Relaxed surfaces of SiMnCoIr (F-43m)

Miller indices refer to the conventional cell with roughly a = 5.8 Å. A slab's termination, or an adsorbate's site, needn't be the most stable one. Unless it was free, the lattice is the bulk crystal's, which may come from another functional.

A (110) slab (5 Co, 5 Ir, 5 Mn and 5 Si atoms, net moment 25.5 μB), relaxed in r2SCAN:
20
Lattice="4.1196 0 0 0 5.826 0 0 0 22.5591" pbc="T T F"
Mn 0 2.863 6.941
Si 0 5.796 7.228
Co 2.06 1.366 7.261
Ir 2.06 4.424 7.259
Ir 0 1.493 9.24
Si 2.06 2.925 9.158
Co 0 4.368 9.233
Mn 2.06 0.023 9.264
Si 0 0.03 11.28
Co 2.06 1.494 11.28
Mn 0 2.935 11.28
Ir 2.06 4.369 11.28
Mn 2.06 0.023 13.295
Ir 0 1.493 13.319
Co 0 4.368 13.326
Si 2.06 2.925 13.401
Co 2.06 1.366 15.298
Ir 2.06 4.424 15.3
Si 0 5.796 15.331
Mn 0 2.863 15.618

A (331) slab (8 Co, 8 Ir, 8 Mn and 8 Si atoms, net moment 41.9 μB), relaxed in r2SCAN with the first 12 atoms held:
32
Lattice="4.1196 0 0 2.0598 8.9784 0 0 0 24.6784" pbc="T T F"
Ir 2.06 5.198 10.501
Mn 4.12 3.78 10.836
Co 2.06 2.363 11.17
Si 4.12 0.945 11.504
Ir 4.12 8.506 11.838
Mn 2.06 7.088 12.172
Co 4.12 5.671 12.506
Si 2.06 4.253 12.84
Ir 4.12 2.835 13.175
Mn 2.06 1.418 13.509
Co 0 0 13.843
Si 4.12 7.561 14.177
Co 2.06 1.28 7.332
Si 2.06 8.871 7.594
Ir 4.12 7.599 7.918
Mn 2.06 6.016 7.955
Co 4.12 4.659 8.591
Si 2.06 3.322 8.858
Ir 4.12 1.926 9.059
Mn 2.06 0.486 9.564
Co 2.06 8.007 9.859
Si 4.12 6.585 10.127
Ir 2.06 6.172 14.495
Mn 4.12 4.736 14.783
Co 2.06 3.294 15.146
Si 4.12 1.825 15.616
Ir 2.06 0.448 15.782
Co 4.12 6.516 16.436
Mn 2.06 8.024 16.455
Si 2.06 5.174 16.8
Ir 4.12 3.834 17.024
Mn 2.06 2.306 17.565

A (111) slab (4 Co, 4 Ir, 4 Mn and 4 Si atoms, net moment 20.1 μB), relaxed in r2SCAN with the first 6 atoms held:
16
Lattice="4.1196 0 0 -2.0598 3.5677 0 0 0 26.9336" pbc="T T F"
Si 0 2.378 11.365
Ir 2.06 1.189 12.205
Mn 0 0 13.046
Co 0 2.378 13.887
Si 2.06 1.189 14.728
Ir 0 0 15.569
Co 2.06 1.189 7.37
Si 0 0 8.118
Ir 0 2.378 8.788
Mn 2.06 1.189 9.708
Co 0 0 10.54
Mn 0 2.378 16.387
Co 2.06 1.189 17.231
Si 0 0 18.187
Ir 0 2.378 18.835
Mn 2.06 1.189 19.881

A (211) slab (9 Co, 9 Ir, 9 Mn and 9 Si atoms, net moment 46.2 μB), relaxed in r2SCAN with the first 12 atoms held:
36
Lattice="4.1196 0 0 0 10.0908 0 0 0 23.8337" pbc="T T F"
Mn 2.06 1.682 10.728
Co 2.06 4.205 10.728
Si 2.06 6.727 10.728
Ir 2.06 9.25 10.728
Co 0 0.841 11.917
Si 0 3.364 11.917
Ir 0 5.886 11.917
Mn 0 8.409 11.917
Si 2.06 0 13.106
Ir 2.06 2.523 13.106
Mn 2.06 5.045 13.106
Co 2.06 7.568 13.106
Mn 0 1.797 7.031
Ir 0 9.285 7.337
Co 0 4.383 7.353
Si 0 6.812 7.364
Si 2.06 3.341 8.301
Ir 2.06 5.836 8.323
Mn 2.06 8.399 8.274
Co 2.06 0.884 8.352
Ir 0 2.529 9.532
Si 0 0.02 9.559
Mn 0 5.058 9.592
Co 0 7.565 9.595
Mn 0 1.663 14.248
Ir 0 9.23 14.231
Co 0 4.2 14.294
Si 0 6.71 14.334
Co 2.06 0.852 15.493
Ir 2.06 5.888 15.476
Si 2.06 3.384 15.587
Mn 2.06 8.463 15.638
Ir 0 2.411 16.516
Si 0 10.037 16.53
Co 0 7.608 16.559
Mn 0 4.993 16.789
